Relaxed structures: Cu2NbN2Br

Biaxial strain was applied to Cu2NbN2Br in the (10-10) plane. Positive strain is tensile. Indices refer to the conventional cell of the ordered crystal (P-6m2). The atoms and the rest of the lattice relaxed, so that the only stress is the imposed one.

Cu2NbN2Br (P-6m2), +1.5% biaxial strain in the (10-10) plane, relaxed in LDA (VASP):
{"group": "Amm2", "cell": {"a": 9.274, "b": 3.125, "c": 5.278}, "sites": [["Br", "2a", 0, 0, 0.6681], ["Cu", "4c", 0.2601, 0, 0.6676], ["N", "4c", 0.3648, 0, 0.3321], ["Nb", "2b", 0.5, 0, 0.9992]]}

Cu2NbN2Br (P-6m2), +3% biaxial strain in the (10-10) plane, relaxed in LDA (VASP):
{"group": "Amm2", "cell": {"a": 9.411, "b": 3.171, "c": 5.227}, "sites": [["Br", "2a", 0, 0, 0.6704], ["Cu", "4c", 0.2617, 0, 0.6674], ["N", "4c", 0.3665, 0, 0.3311], ["Nb", "2b", 0.5, 0, 0.9993]]}

Cu2NbN2Br (P-6m2), +4.5% biaxial strain in the (10-10) plane, relaxed in LDA (VASP):
{"group": "Amm2", "cell": {"a": 9.548, "b": 3.218, "c": 5.181}, "sites": [["Br", "2a", 0, 0, 0.6714], ["Cu", "4c", 0.2636, 0, 0.6669], ["N", "4c", 0.3681, 0, 0.3306], ["Nb", "2b", 0.5, 0, 0.0004]]}

Cu2NbN2Br (P-6m2), +4.5% biaxial strain in the (10-10) plane, other dimensions held, relaxed in LDA (VASP):
{"group": "Amm2", "cell": {"a": 9.548, "b": 3.218, "c": 5.333}, "sites": [["Br", "2a", 0, 0, 0.6696], ["Cu", "4c", 0.2669, 0, 0.6635], ["N", "4c", 0.3683, 0, 0.3315], ["Nb", "2b", 0.5, 0, 0.007]]}
